Relaxed structures from a DFT study of In on Si's site at the antiphase boundary on (110) in SiC (F-43m)

They can include metastable forms and reference structures, such as a clean host or a free molecule. Learned potentials proposed many of the starting structures, and made any amorphous part.

A guest at one site (C176InSi175, charge -1), relaxed in r2SCAN:
352
Lattice="6.1609 -8.7129 0 6.1609 8.7129 0 0 0 34.0665" pbc="T T T"
Si 4.593 -6.304 0.672
In 7.701 -6.33 0.669
C 5.972 -5.1 0.679
Si 1.54 -1.959 0.671
Si 4.611 -1.961 0.671
Si 7.701 -1.973 0.671
Si 10.792 -1.961 0.671
C 3.077 -0.871 0.678
C 6.161 -0.881 0.678
C 9.242 -0.881 0.678
Si 4.648 2.409 0.672
Si 7.701 2.391 0.672
C 6.19 3.481 0.678
C 9.212 3.481 0.678
C 3.269 3.613 0.679
C 6.164 7.841 0.678
Si 3.076 -4.136 2.223
Si 6.13 -4.122 2.224
Si 9.272 -4.122 2.224
C 7.701 -3.059 2.209
C 4.601 -3.027 2.23
Si 6.157 0.211 2.223
Si 9.245 0.21 2.223
C 4.619 1.298 2.208
C 7.701 1.296 2.208
C 10.783 1.298 2.208
Si 6.165 4.577 2.223
C 4.641 5.686 2.23
C 7.701 5.666 2.214
Si 6.161 -8.525 2.259
Si 3.081 0.188 2.259
C 1.54 1.162 2.405
Si 4.624 -6.327 3.737
Si 7.701 -1.973 3.739
Si 4.617 2.386 3.738
Si 7.701 2.387 3.737
Si 7.701 -6.349 3.78
C 6.162 -5.241 3.781
Si 1.54 -1.969 3.754
Si 4.618 -1.97 3.762
Si 10.784 -1.97 3.762
C 3.094 -0.902 3.817
C 6.162 -0.884 3.784
C 9.241 -0.884 3.784
C 3.079 3.472 3.781
C 6.161 3.474 3.779
C 9.242 3.474 3.779
C 6.148 7.811 3.817
Si 6.163 -8.501 5.345
Si 6.164 -4.152 5.33
Si 9.238 -4.152 5.33
Si 3.083 -4.148 5.331
C 4.627 -3.072 5.271
C 7.701 -3.065 5.26
Si 3.078 0.212 5.345
Si 6.161 0.214 5.328
Si 9.242 0.214 5.328
C 1.54 1.297 5.315
C 4.62 1.295 5.261
C 7.701 1.296 5.258
C 10.782 1.295 5.261
Si 6.159 4.565 5.331
C 4.614 5.64 5.271
C 7.701 5.644 5.267
Si 4.622 -6.339 6.781
Si 7.701 -6.337 6.812
Si 1.54 -1.983 6.784
Si 4.623 -1.985 6.784
Si 7.701 -1.983 6.778
Si 10.779 -1.985 6.784
Si 4.619 2.374 6.781
Si 7.701 2.374 6.78
C 6.162 -5.247 6.924
C 3.083 -0.892 6.926
C 6.162 -0.889 6.915
C 9.241 -0.889 6.915
C 3.079 3.466 6.924
C 6.16 3.465 6.918
C 9.242 3.465 6.917
C 6.159 7.821 6.925
C 6.161 -4.557 8.408
C 3.081 -0.204 8.41
C 6.161 -0.202 8.402
C 9.241 -0.202 8.402
C 3.08 4.156 8.408
C 6.16 4.154 8.403
C 9.242 4.154 8.403
C 6.161 8.509 8.41
Si 4.622 -3.463 8.531
Si 7.701 -3.462 8.528
Si 1.54 0.892 8.543
Si 4.62 0.892 8.528
Si 7.701 0.892 8.526
Si 10.783 0.892 8.528
Si 4.62 5.249 8.531
Si 7.701 5.248 8.528
Si 6.161 -5.657 9.982
Si 3.08 -1.302 9.981
Si 6.161 -1.301 9.977
Si 9.242 -1.301 9.978
Si 3.08 3.055 9.981
Si 6.161 3.055 9.977
Si 9.242 3.055 9.977
Si 6.161 7.411 9.981
C 4.62 -2.383 10.059
C 7.701 -2.382 10.057
C 1.54 1.974 10.069
C 4.62 1.974 10.057
C 7.701 1.974 10.055
C 10.782 1.974 10.057
C 4.621 6.33 10.059
C 7.701 6.329 10.058
C 6.161 -4.561 11.536
C 3.08 -0.205 11.537
C 6.161 -0.205 11.533
C 9.241 -0.204 11.533
C 3.08 4.152 11.536
C 6.161 4.151 11.534
C 9.241 4.151 11.534
C 6.161 8.508 11.536
Si 4.621 -3.474 11.567
Si 7.701 -3.474 11.566
Si 1.54 0.882 11.572
Si 4.62 0.882 11.566
Si 7.701 0.882 11.564
Si 10.782 0.882 11.566
Si 4.621 5.238 11.567
Si 7.701 5.238 11.566
Si 6.161 -5.654 13.083
C 4.621 -2.385 13.102
C 7.701 -2.385 13.101
Si 3.08 -1.298 13.083
Si 6.161 -1.297 13.081
Si 9.241 -1.297 13.081
C 1.54 1.971 13.106
C 4.62 1.971 13.101
C 7.701 1.971 13.1
C 10.782 1.971 13.101
Si 3.08 3.059 13.083
Si 6.161 3.059 13.081
Si 9.241 3.059 13.081
C 4.621 6.328 13.102
C 7.701 6.327 13.102
Si 6.161 7.415 13.083
C 6.161 -4.562 14.628
Si 4.621 -3.473 14.632
Si 7.701 -3.473 14.632
C 3.08 -0.206 14.628
C 6.161 -0.206 14.627
C 9.241 -0.206 14.627
Si 1.54 0.883 14.634
Si 4.62 0.883 14.632
Si 7.701 0.883 14.631
Si 10.782 0.883 14.632
C 6.161 4.15 14.627
C 9.241 4.15 14.627
C 3.08 4.15 14.628
Si 4.62 5.24 14.632
Si 7.701 5.239 14.632
C 6.161 8.506 14.628
Si 6.161 -5.653 16.169
C 4.62 -2.385 16.17
C 7.701 -2.385 16.169
Si 3.08 -1.297 16.169
Si 6.161 -1.296 16.168
Si 9.241 -1.296 16.168
C 1.54 1.971 16.17
C 4.62 1.971 16.169
C 7.701 1.971 16.169
C 10.782 1.971 16.169
Si 3.08 3.06 16.169
Si 6.161 3.06 16.168
Si 9.241 3.06 16.168
C 4.62 6.328 16.17
C 7.701 6.328 16.17
Si 6.161 7.416 16.169
C 6.161 -4.562 17.712
Si 4.62 -3.473 17.705
Si 7.701 -3.473 17.705
C 3.08 -0.206 17.712
C 6.161 -0.206 17.712
C 9.241 -0.206 17.712
Si 1.54 0.883 17.705
Si 4.62 0.883 17.705
Si 7.701 0.883 17.705
Si 10.782 0.883 17.705
C 6.161 4.15 17.712
C 9.241 4.15 17.712
C 3.08 4.15 17.712
Si 4.62 5.24 17.705
Si 7.701 5.239 17.705
C 6.161 8.506 17.712
C 4.62 -2.385 19.237
C 7.701 -2.385 19.237
C 1.54 1.971 19.236
C 4.62 1.971 19.237
C 7.701 1.971 19.237
C 10.782 1.971 19.237
C 4.62 6.327 19.237
C 7.701 6.327 19.237
Si 6.161 -5.654 19.255
Si 3.08 -1.298 19.255
Si 6.161 -1.297 19.255
Si 9.241 -1.297 19.255
Si 3.08 3.059 19.254
Si 6.161 3.059 19.255
Si 9.241 3.059 19.255
Si 6.161 7.415 19.254
C 6.161 -4.561 20.804
Si 4.62 -3.474 20.77
Si 7.701 -3.474 20.771
C 3.08 -0.205 20.804
C 6.161 -0.205 20.805
C 9.241 -0.205 20.805
Si 1.54 0.882 20.768
Si 4.62 0.882 20.771
Si 7.701 0.882 20.771
Si 10.782 0.882 20.771
C 3.08 4.152 20.804
C 6.161 4.151 20.805
C 9.241 4.151 20.805
Si 4.621 5.238 20.77
Si 7.701 5.238 20.771
C 6.161 8.508 20.803
C 4.62 -2.383 22.28
C 7.701 -2.382 22.281
C 1.54 1.974 22.276
C 4.62 1.973 22.281
C 7.701 1.973 22.282
C 10.782 1.973 22.281
C 4.621 6.33 22.28
C 7.701 6.329 22.28
Si 6.161 -5.658 22.356
Si 3.08 -1.302 22.356
Si 6.161 -1.301 22.358
Si 9.241 -1.301 22.358
Si 3.08 3.055 22.357
Si 6.161 3.055 22.358
Si 9.241 3.055 22.358
Si 6.161 7.411 22.357
Si 4.621 -3.465 23.807
Si 7.701 -3.464 23.807
Si 1.54 0.892 23.802
Si 4.62 0.892 23.807
Si 7.701 0.892 23.809
Si 10.782 0.892 23.807
Si 4.62 5.248 23.807
Si 7.701 5.248 23.807
C 6.161 -4.558 23.931
C 3.08 -0.203 23.931
C 6.161 -0.202 23.934
C 9.241 -0.202 23.934
C 3.08 4.154 23.932
C 6.161 4.154 23.934
C 9.242 4.154 23.934
C 6.161 8.51 23.931
C 6.161 -5.246 25.416
C 3.081 -0.892 25.415
C 6.161 -0.89 25.42
C 9.241 -0.89 25.42
C 3.08 3.467 25.416
C 6.161 3.465 25.419
C 9.242 3.465 25.419
C 6.16 7.821 25.415
Si 7.701 -6.339 25.542
Si 4.621 -6.34 25.554
Si 1.54 -1.984 25.552
Si 4.621 -1.984 25.552
Si 7.701 -1.983 25.555
Si 10.781 -1.984 25.552
Si 4.62 2.373 25.554
Si 7.701 2.372 25.555
Si 6.161 -8.505 26.997
Si 3.081 -4.148 27.004
Si 6.161 -4.147 27.002
Si 9.241 -4.147 27.002
Si 3.08 0.208 26.997
Si 6.161 0.209 27.006
Si 9.242 0.209 27.006
Si 6.16 4.565 27.004
C 4.621 -3.066 27.069
C 7.701 -3.064 27.074
C 1.54 1.289 27.052
C 4.62 1.291 27.072
C 7.701 1.291 27.075
C 10.782 1.291 27.072
C 4.62 5.647 27.069
C 7.701 5.646 27.07
C 6.162 -5.244 28.543
C 3.082 -0.89 28.54
C 3.079 3.469 28.543
C 6.16 3.469 28.55
C 9.242 3.469 28.55
C 6.16 7.823 28.54
Si 4.622 -6.33 28.591
Si 7.701 -6.332 28.566
Si 1.54 -1.975 28.588
Si 4.622 -1.976 28.589
Si 7.701 -1.974 28.595
Si 10.781 -1.976 28.589
C 6.161 -0.886 28.552
C 9.241 -0.886 28.552
Si 4.619 2.383 28.591
Si 7.701 2.383 28.593
Si 6.164 -8.505 30.095
Si 3.083 -4.151 30.109
Si 6.164 -4.156 30.109
Si 9.238 -4.156 30.109
C 4.627 -3.07 30.111
C 7.701 -3.063 30.121
Si 3.078 0.208 30.095
Si 6.161 0.209 30.112
Si 9.242 0.209 30.111
C 1.54 1.298 30.07
C 4.62 1.297 30.119
C 7.701 1.298 30.123
C 10.782 1.297 30.119
Si 6.159 4.562 30.109
C 4.615 5.643 30.111
C 7.701 5.646 30.114
Si 7.701 -6.349 31.624
Si 1.54 -1.97 31.649
Si 4.619 -1.971 31.641
Si 10.784 -1.971 31.641
C 3.094 -0.901 31.615
C 6.162 -0.882 31.648
C 9.24 -0.882 31.647
C 6.147 7.812 31.615
Si 4.624 -6.328 31.665
C 6.162 -5.239 31.651
Si 7.701 -1.974 31.664
Si 4.617 2.385 31.665
Si 7.701 2.386 31.665
C 3.079 3.474 31.651
C 6.161 3.476 31.652
C 9.242 3.476 31.652
C 1.54 1.161 32.999
Si 6.161 -8.526 33.163
Si 3.077 -4.138 33.2
Si 6.13 -4.124 33.2
Si 9.272 -4.124 33.2
C 7.701 -3.06 33.198
C 4.602 -3.028 33.177
Si 3.081 0.187 33.163
Si 6.157 0.21 33.2
Si 9.245 0.209 33.2
C 4.619 1.298 33.198
C 7.701 1.296 33.198
C 10.783 1.298 33.198
Si 6.165 4.575 33.2
C 4.64 5.685 33.177
C 7.701 5.665 33.193

A guest at one site (C176InSi175, charge -1), relaxed in r2SCAN:
352
Lattice="6.1609 -8.7129 0 6.1609 8.7129 0 0 0 34.0665" pbc="T T T"
Si 4.621 -6.329 0.671
Si 7.701 -6.329 0.671
C 6.161 -5.239 0.676
Si 1.54 -1.972 0.671
Si 4.621 -1.972 0.671
Si 7.701 -1.972 0.671
Si 10.782 -1.972 0.671
C 3.081 -0.882 0.677
C 6.161 -0.882 0.677
C 9.242 -0.882 0.677
Si 4.621 2.385 0.671
Si 7.701 2.385 0.671
C 3.081 3.474 0.677
C 6.161 3.474 0.677
C 9.242 3.474 0.677
C 6.161 7.83 0.677
Si 6.161 -8.504 2.221
Si 3.081 -4.148 2.221
Si 6.161 -4.148 2.219
Si 9.241 -4.148 2.221
C 4.621 -3.06 2.202
C 7.701 -3.06 2.202
Si 3.081 0.209 2.221
Si 6.161 0.209 2.221
Si 9.242 0.209 2.221
C 1.54 1.296 2.202
C 4.621 1.297 2.203
C 7.701 1.297 2.203
C 10.782 1.296 2.202
Si 6.161 4.565 2.222
C 4.621 5.653 2.203
C 7.701 5.653 2.203
Si 4.621 -6.327 3.736
Si 7.701 -6.327 3.736
Si 1.54 -1.971 3.738
Si 4.621 -1.97 3.736
Si 7.701 -1.97 3.736
Si 10.782 -1.971 3.738
Si 4.621 2.386 3.738
Si 7.701 2.386 3.738
C 6.161 -5.241 3.766
C 3.081 -0.884 3.769
C 6.161 -0.883 3.77
C 9.242 -0.884 3.769
C 3.08 3.473 3.77
C 6.161 3.473 3.771
C 9.242 3.473 3.77
C 6.161 7.829 3.77
C 4.621 -3.062 5.244
C 7.701 -3.062 5.244
C 1.541 1.293 5.244
C 4.621 1.294 5.247
C 7.701 1.294 5.247
C 10.782 1.293 5.244
C 4.621 5.65 5.247
C 7.701 5.65 5.247
Si 6.161 -8.501 5.325
Si 3.081 -4.144 5.324
Si 6.161 -4.144 5.318
Si 9.241 -4.144 5.324
Si 3.081 0.212 5.324
Si 6.161 0.213 5.324
Si 9.242 0.212 5.324
Si 6.161 4.569 5.326
Si 4.622 -6.338 6.771
Si 7.7 -6.338 6.771
Si 1.541 -1.981 6.775
Si 4.621 -1.981 6.772
Si 7.702 -1.981 6.772
Si 10.782 -1.981 6.775
Si 4.62 2.376 6.775
Si 7.702 2.376 6.775
C 6.161 -5.242 6.887
C 3.08 -0.886 6.898
C 6.161 -0.886 6.899
C 9.242 -0.886 6.898
C 3.08 3.47 6.9
C 6.161 3.47 6.901
C 9.242 3.47 6.9
C 6.161 7.826 6.9
C 6.161 -4.556 8.367
C 3.08 -0.198 8.382
C 6.161 -0.196 8.384
C 9.243 -0.198 8.382
C 3.081 4.158 8.385
C 6.161 4.158 8.387
C 9.241 4.158 8.385
C 6.161 8.513 8.386
Si 4.621 -3.462 8.515
Si 7.701 -3.462 8.515
Si 1.54 0.894 8.519
Si 4.62 0.895 8.521
Si 7.702 0.895 8.521
Si 10.782 0.894 8.519
Si 4.621 5.251 8.523
Si 7.702 5.251 8.523
Si 6.161 -5.654 9.946
C 4.62 -2.377 10.03
C 7.703 -2.377 10.03
Si 3.079 -1.296 9.968
Si 6.161 -1.297 9.968
Si 9.243 -1.296 9.968
C 1.539 1.976 10.034
C 4.62 1.977 10.04
C 7.702 1.977 10.04
C 10.783 1.976 10.034
Si 3.079 3.057 9.972
Si 6.161 3.057 9.973
Si 9.243 3.057 9.972
C 4.621 6.331 10.042
C 7.701 6.331 10.042
Si 6.161 7.414 9.975
C 6.161 -4.562 11.468
Si 4.624 -3.473 11.546
Si 7.699 -3.473 11.546
C 3.075 -0.195 11.508
C 6.161 -0.198 11.513
C 9.248 -0.195 11.508
C 3.08 4.152 11.518
C 6.161 4.151 11.521
C 9.242 4.152 11.518
C 6.161 8.511 11.519
Si 1.537 0.89 11.559
Si 4.619 0.885 11.559
Si 7.703 0.885 11.559
Si 10.785 0.89 11.559
Si 4.62 5.238 11.562
Si 7.702 5.238 11.562
Si 6.161 -5.635 13.039
C 4.607 -2.367 13.056
C 7.715 -2.367 13.056
Si 3.083 -1.298 13.058
Si 6.161 -1.299 13.066
Si 9.24 -1.298 13.058
C 1.539 1.97 13.09
C 4.621 1.969 13.092
C 7.701 1.969 13.092
C 10.783 1.97 13.09
Si 3.077 3.057 13.082
Si 6.161 3.057 13.082
Si 9.245 3.057 13.082
C 4.622 6.327 13.088
C 7.7 6.327 13.088
Si 6.161 7.417 13.081
C 6.161 -4.431 14.419
Si 4.621 -3.454 14.593
Si 7.701 -3.454 14.593
C 3.1 -0.238 14.6
C 6.161 -0.218 14.616
C 9.222 -0.238 14.6
Si 1.571 0.858 14.628
Si 4.625 0.872 14.63
Si 7.698 0.872 14.63
Si 10.751 0.858 14.628
C 3.079 4.148 14.621
C 9.243 4.148 14.621
C 6.161 4.151 14.621
Si 4.617 5.238 14.63
Si 7.705 5.238 14.63
C 6.161 8.505 14.621
In 6.161 -5.647 16.168
C 4.625 -2.398 16.168
C 7.697 -2.398 16.168
Si 3.091 -1.308 16.168
Si 6.161 -1.309 16.168
Si 9.232 -1.308 16.168
C 1.729 1.833 16.168
C 10.594 1.833 16.168
C 4.65 1.964 16.168
C 7.672 1.964 16.168
Si 3.108 3.035 16.168
Si 9.214 3.035 16.168
Si 6.161 3.053 16.168
C 4.62 6.326 16.168
C 7.702 6.326 16.168
Si 6.161 7.418 16.168
Si 4.621 -3.454 17.743
Si 7.701 -3.454 17.743
C 3.1 -0.238 17.736
C 6.161 -0.218 17.72
C 9.223 -0.238 17.736
Si 1.571 0.858 17.708
Si 4.625 0.872 17.706
Si 7.698 0.872 17.706
Si 10.752 0.858 17.708
C 3.079 4.148 17.715
C 9.243 4.148 17.715
C 6.161 4.151 17.715
Si 4.617 5.238 17.706
Si 7.705 5.238 17.706
C 6.161 8.505 17.715
C 6.161 -4.431 17.917
C 1.539 1.97 19.246
C 4.621 1.969 19.244
C 7.702 1.969 19.244
C 10.783 1.97 19.246
C 4.622 6.327 19.248
C 7.701 6.327 19.248
Si 6.161 -5.635 19.297
C 4.607 -2.367 19.28
C 7.716 -2.367 19.28
Si 3.083 -1.298 19.278
Si 6.161 -1.299 19.27
Si 9.24 -1.298 19.278
Si 3.077 3.058 19.254
Si 6.161 3.057 19.254
Si 9.245 3.057 19.254
Si 6.161 7.417 19.255
Si 4.624 -3.473 20.79
Si 7.699 -3.473 20.79
C 3.075 -0.195 20.828
C 6.161 -0.198 20.823
C 9.248 -0.195 20.828
Si 1.538 0.89 20.777
Si 4.619 0.885 20.777
Si 7.703 0.885 20.777
Si 10.785 0.89 20.777
C 3.08 4.152 20.818
C 6.161 4.151 20.815
C 9.242 4.152 20.818
Si 4.621 5.238 20.774
Si 7.702 5.238 20.774
C 6.161 8.511 20.817
C 6.161 -4.562 20.868
C 4.62 -2.377 22.306
C 7.703 -2.377 22.306
C 1.539 1.976 22.302
C 4.621 1.977 22.296
C 7.702 1.977 22.296
C 10.784 1.976 22.302
C 4.621 6.331 22.294
C 7.701 6.331 22.294
Si 6.161 -5.653 22.39
Si 3.079 -1.296 22.368
Si 6.161 -1.297 22.368
Si 9.243 -1.296 22.368
Si 3.079 3.057 22.364
Si 6.161 3.057 22.363
Si 9.243 3.057 22.364
Si 6.161 7.414 22.361
Si 4.621 -3.462 23.821
Si 7.701 -3.462 23.821
Si 1.54 0.894 23.817
Si 4.62 0.895 23.815
Si 7.702 0.895 23.815
Si 10.782 0.894 23.817
Si 4.621 5.251 23.813
Si 7.702 5.251 23.813
C 6.161 4.158 23.949
C 6.161 8.513 23.95
C 6.161 -4.556 23.969
C 3.08 -0.198 23.954
C 6.161 -0.196 23.952
C 9.243 -0.198 23.954
C 3.081 4.158 23.951
C 9.242 4.158 23.951
C 6.161 -5.242 25.449
C 3.081 -0.886 25.438
C 6.161 -0.886 25.437
C 9.242 -0.886 25.438
C 3.08 3.47 25.436
C 6.161 3.47 25.435
C 9.242 3.47 25.436
C 6.161 7.826 25.436
Si 4.622 -6.338 25.565
Si 7.7 -6.338 25.565
Si 1.541 -1.981 25.561
Si 4.621 -1.981 25.564
Si 7.702 -1.981 25.564
Si 10.782 -1.981 25.561
Si 4.621 2.376 25.561
Si 7.702 2.376 25.561
Si 6.161 -8.501 27.011
Si 3.081 -4.144 27.011
Si 6.161 -4.144 27.017
Si 9.241 -4.144 27.011
Si 3.081 0.213 27.012
Si 6.161 0.213 27.011
Si 9.242 0.213 27.012
Si 6.161 4.569 27.01
C 4.621 -3.062 27.092
C 7.701 -3.062 27.092
C 1.541 1.293 27.091
C 4.621 1.294 27.089
C 7.701 1.294 27.089
C 10.782 1.293 27.091
C 4.621 5.65 27.089
C 7.702 5.65 27.089
Si 4.621 -6.327 28.6
Si 7.701 -6.327 28.6
C 6.161 -5.24 28.57
Si 1.541 -1.971 28.598
Si 4.621 -1.97 28.6
Si 7.701 -1.97 28.6
Si 10.782 -1.971 28.598
C 3.081 -0.884 28.567
C 6.161 -0.883 28.566
C 9.242 -0.884 28.567
Si 4.621 2.386 28.598
Si 7.701 2.386 28.598
C 3.081 3.473 28.566
C 6.161 3.473 28.565
C 9.242 3.473 28.566
C 6.161 7.829 28.566
Si 6.161 -8.504 30.115
Si 3.081 -4.148 30.115
Si 6.161 -4.148 30.116
Si 9.241 -4.148 30.115
C 4.621 -3.06 30.134
C 7.701 -3.06 30.134
Si 3.081 0.209 30.115
Si 6.161 0.209 30.115
Si 9.242 0.209 30.115
C 1.54 1.296 30.134
C 4.621 1.297 30.133
C 7.701 1.297 30.133
C 10.782 1.296 30.134
Si 6.161 4.565 30.114
C 4.621 5.653 30.133
C 7.701 5.653 30.133
Si 4.621 -6.328 31.665
Si 7.701 -6.328 31.665
C 6.161 -5.239 31.66
Si 1.541 -1.972 31.665
Si 4.621 -1.972 31.665
Si 7.701 -1.972 31.665
Si 10.782 -1.972 31.665
C 3.081 -0.882 31.659
C 6.161 -0.882 31.659
C 9.242 -0.882 31.659
Si 4.621 2.385 31.665
Si 7.701 2.385 31.665
C 3.081 3.474 31.659
C 6.161 3.474 31.659
C 9.242 3.474 31.659
C 6.161 7.83 31.659
Si 6.161 -8.505 33.201
Si 3.081 -4.149 33.201
Si 6.161 -4.149 33.201
Si 9.241 -4.149 33.201
C 4.621 -3.06 33.201
C 7.701 -3.06 33.201
Si 3.081 0.208 33.201
Si 6.161 0.208 33.201
Si 9.242 0.208 33.201
C 1.54 1.296 33.201
C 4.621 1.296 33.201
C 7.701 1.297 33.201
C 10.782 1.296 33.201
Si 6.161 4.564 33.201
C 4.621 5.653 33.201
C 7.701 5.653 33.201
